Relaxed crystal structures

La2V2Ge3 (Cmcm), relaxed in r2SCAN:
{"group": "Cmcm", "cell": {"a": 4.226, "b": 35.129, "c": 4.102}, "sites": [["La", "4c", 0, 0.4469, 0.25], ["La", "4c", 0, 0.2149, 0.25], ["V", "4c", 0, 0.8625, 0.25], ["V", "4c", 0, 0.6364, 0.25], ["Ge", "4c", 0, 0.0204, 0.25], ["Ge", "4c", 0, 0.0953, 0.25], ["Ge", "4c", 0, 0.3164, 0.25]]}

La2V2Ge3 (Cmcm), relaxed in r2SCAN:
{"group": "Cmcm", "cell": {"a": 4.454, "b": 33.067, "c": 4.18}, "sites": [["La", "4c", 0, 0.3955, 0.25], ["La", "4c", 0, 0.7109, 0.25], ["V", "4c", 0, 0.9803, 0.25], ["V", "4c", 0, 0.5233, 0.25], ["Ge", "4c", 0, 0.065, 0.25], ["Ge", "4c", 0, 0.1439, 0.25], ["Ge", "4c", 0, 0.809, 0.25]]}

La2V2Ge3 (P2/m), relaxed in r2SCAN:
{"group": "P2/m", "cell": {"a": 6.832, "b": 4.672, "c": 47.098, "beta": 88.34}, "sites": [["V", "2i", 0, 0.2513, 0], ["V", "2n", 0.6177, 0.5, 0.0186], ["V", "2m", 0.3759, 0, 0.0183], ["Ge", "2m", 0.7435, 0, 0.0348], ["Ge", "2n", 0.2436, 0.5, 0.0344], ["V", "2n", 0.8712, 0.5, 0.0542], ["V", "2m", 0.1104, 0, 0.0532], ["V", "4o", 0.4866, 0.2552, 0.0699], ["V", "2n", 0.1158, 0.5, 0.0874], ["V", "2m", 0.8497, 0, 0.0885], ["Ge", "2m", 0.2399, 0, 0.104], ["Ge", "2n", 0.7149, 0.5, 0.1062], ["V", "2m", 0.6101, 0, 0.1276], ["Ge", "2m", 0.9678, 0, 0.1428], ["La", "2n", 0.3212, 0.5, 0.1466], ["Ge", "2m", 0.1379, 0, 0.189], ["Ge", "2m", 0.5086, 0, 0.1827], ["La", "2n", 0.8148, 0.5, 0.1878], ["La", "2n", 0.3112, 0.5, 0.2259], ["Ge", "2m", 0.6169, 0, 0.2363], ["Ge", "2m", -0.0036, 0, 0.2407], ["La", "2n", 0.7922, 0.5, 0.274], ["La", "2m", 0.2937, 0, 0.2901], ["Ge", "2n", 0.0898, 0.5, 0.3265], ["Ge", "2n", 0.4806, 0.5, 0.3265], ["La", "2m", 0.783, 0, 0.3404], ["La", "2m", 0.2776, 0, 0.3691], ["Ge", "2n", 0.5795, 0.5, 0.383], ["Ge", "2n", 0.9703, 0.5, 0.383], ["La", "2m", 0.7655, 0, 0.4198], ["La", "2n", 0.2652, 0.5, 0.4351], ["Ge", "2m", 0.06, 0, 0.4716], ["Ge", "2m", 0.4511, 0, 0.4718], ["La", "2n", 0.753, 0.5, 0.4858]]}

La2V2Ge3 (Immm), relaxed in r2SCAN:
{"group": "Immm", "cell": {"a": 4.619, "b": 4.457, "c": 166.535}, "sites": [["Ge", "2a", 0, 0, 0], ["V", "4h", 0, 0.2389, 0.5], ["V", "4j", 0.5, 0, 0.4925], ["V", "4j", 0.5, 0, 0.4779], ["V", "4j", 0.5, 0, 0.463], ["V", "4j", 0.5, 0, 0.4481], ["Ge", "4i", 0, 0, 0.4852], ["V", "8m", 0.2377, 0, 0.0147], ["Ge", "4i", 0, 0, 0.0293], ["V", "8l", 0, 0.2424, 0.4705], ["Ge", "4i", 0, 0, 0.4558], ["V", "8m", 0.2345, 0, 0.0439], ["Ge", "4i", 0, 0, 0.0586], ["La", "4i", 0, 0, 0.4346], ["Ge", "4i", 0, 0, 0.0735], ["Ge", "4j", 0.5, 0, 0.4177], ["La", "4j", 0.5, 0, 0.0861], ["La", "4j", 0.5, 0, 0.3987], ["Ge", "4j", 0.5, 0, 0.1052], ["Ge", "4i", 0, 0, 0.3842], ["La", "4i", 0, 0, 0.1198], ["La", "4i", 0, 0, 0.3651], ["Ge", "4i", 0, 0, 0.139], ["Ge", "4j", 0.5, 0, 0.3525], ["La", "4j", 0.5, 0, 0.155], ["Ge", "4j", 0.5, 0, 0.3375], ["Ge", "4i", 0, 0, 0.1712], ["La", "4i", 0, 0, 0.3249], ["La", "4i", 0, 0, 0.1902], ["Ge", "4i", 0, 0, 0.3058], ["Ge", "4j", 0.5, 0, 0.2047], ["La", "4j", 0.5, 0, 0.2913], ["La", "4j", 0.5, 0, 0.2239], ["Ge", "4j", 0.5, 0, 0.2721], ["Ge", "4i", 0, 0, 0.2384], ["La", "4i", 0, 0, 0.2576]]}

La2V2Ge3 (Cmcm), relaxed in r2SCAN:
{"group": "Cmcm", "cell": {"a": 4.535, "b": 18.904, "c": 7.094}, "sites": [["La", "4c", 0, 0.4476, 0.25], ["La", "4c", 0, 0.659, 0.25], ["Ge", "8f", 0, 0.0617, 0.0696], ["Ge", "4c", 0, 0.2807, 0.25], ["V", "8f", 0, 0.1908, 0.5665]]}

La3V6Ge5 (P2/m), relaxed in r2SCAN:
{"group": "P2/m", "cell": {"a": 6.766, "b": 4.66, "c": 17.6, "beta": 93.88}, "sites": [["Ge", "1d", 0.5, 0, 0], ["Ge", "1b", 0, 0.5, 0], ["V", "2n", 0.6433, 0.5, 0.0466], ["V", "2m", 0.8744, 0, 0.0471], ["V", "4o", 0.2671, 0.2516, 0.0948], ["V", "2n", 0.9141, 0.5, 0.1436], ["V", "2m", 0.6345, 0, 0.141], ["Ge", "2m", 0.0233, 0, 0.1885], ["Ge", "2n", 0.5556, 0.5, 0.1876], ["La", "2n", 0.2168, 0.5, 0.2866], ["La", "2m", 0.7227, 0, 0.3186], ["Ge", "2n", 0.546, 0.5, 0.4251], ["Ge", "2n", 0.9303, 0.5, 0.4251], ["La", "2m", 0.2441, 0, 0.4621]]}

La2V2Ge3 (Pm), relaxed in r2SCAN:
{"group": "Pm", "cell": {"a": 6.826, "b": 4.64, "c": 42.995, "beta": 86.93}, "sites": [["V", "2c", 0, 0.2491, 0], ["V", "1b", 0.6123, 0.5, 0.0202], ["V", "1a", 0.3734, 0, 0.0202], ["Ge", "1a", 0.7348, 0, 0.0379], ["Ge", "1b", 0.2388, 0.5, 0.0382], ["V", "1b", 0.8661, 0.5, 0.0584], ["V", "1a", 0.094, 0, 0.0583], ["V", "2c", 0.4743, 0.2511, 0.0777], ["V", "1b", 0.1069, 0.5, 0.0971], ["V", "1a", 0.8231, 0, 0.0961], ["Ge", "1a", 0.1992, 0, 0.1159], ["Ge", "1b", 0.7349, 0.5, 0.1159], ["La", "1b", 0.3654, 0.5, 0.1562], ["La", "1a", 0.8613, 0, 0.1689], ["Ge", "1b", 0.654, 0.5, 0.2132], ["Ge", "1b", 0.035, 0.5, 0.2128], ["La", "1a", 0.3389, 0, 0.2279], ["La", "1a", 0.8281, 0, 0.2591], ["Ge", "1b", 0.1283, 0.5, 0.2753], ["Ge", "1b", 0.5184, 0.5, 0.2752], ["La", "1a", 0.3108, 0, 0.3147], ["La", "1b", 0.8062, 0.5, 0.3314], ["Ge", "1a", 0.6002, 0, 0.37], ["Ge", "1a", 0.9819, 0, 0.3726], ["La", "1b", 0.2815, 0.5, 0.3858], ["La", "1b", 0.7664, 0.5, 0.4232], ["Ge", "1a", 0.0705, 0, 0.433], ["Ge", "1a", 0.4412, 0, 0.4273], ["La", "1b", 0.2738, 0.5, 0.4751], ["Ge", "1a", 0.6544, 0, 0.4744], ["La", "1b", 0.7333, 0.5, 0.5249], ["Ge", "1a", 0.401, 0, 0.5213], ["Ge", "1a", 0.0396, 0, 0.5128], ["Ge", "1a", 0.918, 0, 0.5709], ["Ge", "1a", 0.5501, 0, 0.5731], ["La", "1b", 0.2277, 0.5, 0.5719], ["La", "1b", 0.7165, 0.5, 0.6144], ["Ge", "1a", 0.3995, 0, 0.6302], ["Ge", "1a", 0.0207, 0, 0.6298], ["La", "1b", 0.1966, 0.5, 0.6681], ["La", "1a", 0.6922, 0, 0.6854], ["Ge", "1b", 0.873, 0.5, 0.7249], ["Ge", "1b", 0.4826, 0.5, 0.7248], ["La", "1a", 0.1727, 0, 0.7409], ["La", "1a", 0.6613, 0, 0.7722], ["Ge", "1b", 0.3465, 0.5, 0.7869], ["Ge", "1b", 0.9654, 0.5, 0.7871], ["La", "1a", 0.1393, 0, 0.8312], ["La", "1b", 0.6347, 0.5, 0.8438], ["Ge", "1a", 0.801, 0, 0.8841], ["Ge", "1b", 0.265, 0.5, 0.884], ["V", "1b", 0.8932, 0.5, 0.9029], ["V", "1a", 0.1768, 0, 0.9039], ["V", "2c", 0.5257, 0.2511, 0.9223], ["V", "1b", 0.1339, 0.5, 0.9416], ["V", "1a", 0.9061, 0, 0.9417], ["Ge", "1a", 0.2652, 0, 0.9621], ["Ge", "1b", 0.7612, 0.5, 0.9618], ["V", "1b", 0.3877, 0.5, 0.9798], ["V", "1a", 0.6266, 0, 0.9798]]}

La2V2Ge3 (Cmmm), relaxed in r2SCAN:
{"group": "Cmmm", "cell": {"a": 15.201, "b": 4.302, "c": 4.676}, "sites": [["Ge", "2a", 0, 0, 0], ["V", "4j", 0, 0.2882, 0.5], ["La", "4g", 0.3522, 0, 0], ["Ge", "4h", 0.1937, 0, 0.5]]}

La2V2Ge3 (C2/m), relaxed in r2SCAN:
{"group": "C2/m", "cell": {"a": 16.233, "b": 4.314, "c": 13.418, "beta": 91.17}, "sites": [["La", "4i", 0.1696, 0, 0.0922], ["La", "4i", 0.2632, 0, 0.357], ["La", "4i", 0.4442, 0, 0.1429], ["V", "4i", 0.059, 0, 0.3296], ["V", "4i", 0.0737, 0, 0.5121], ["V", "4i", 0.4771, 0, 0.3973], ["Ge", "2a", 0, 0, 0], ["Ge", "4i", 0.0971, 0, 0.6938], ["Ge", "4i", 0.2021, 0, 0.8409], ["Ge", "4i", 0.3665, 0, 0.5576], ["Ge", "4i", 0.3851, 0, 0.7489]]}
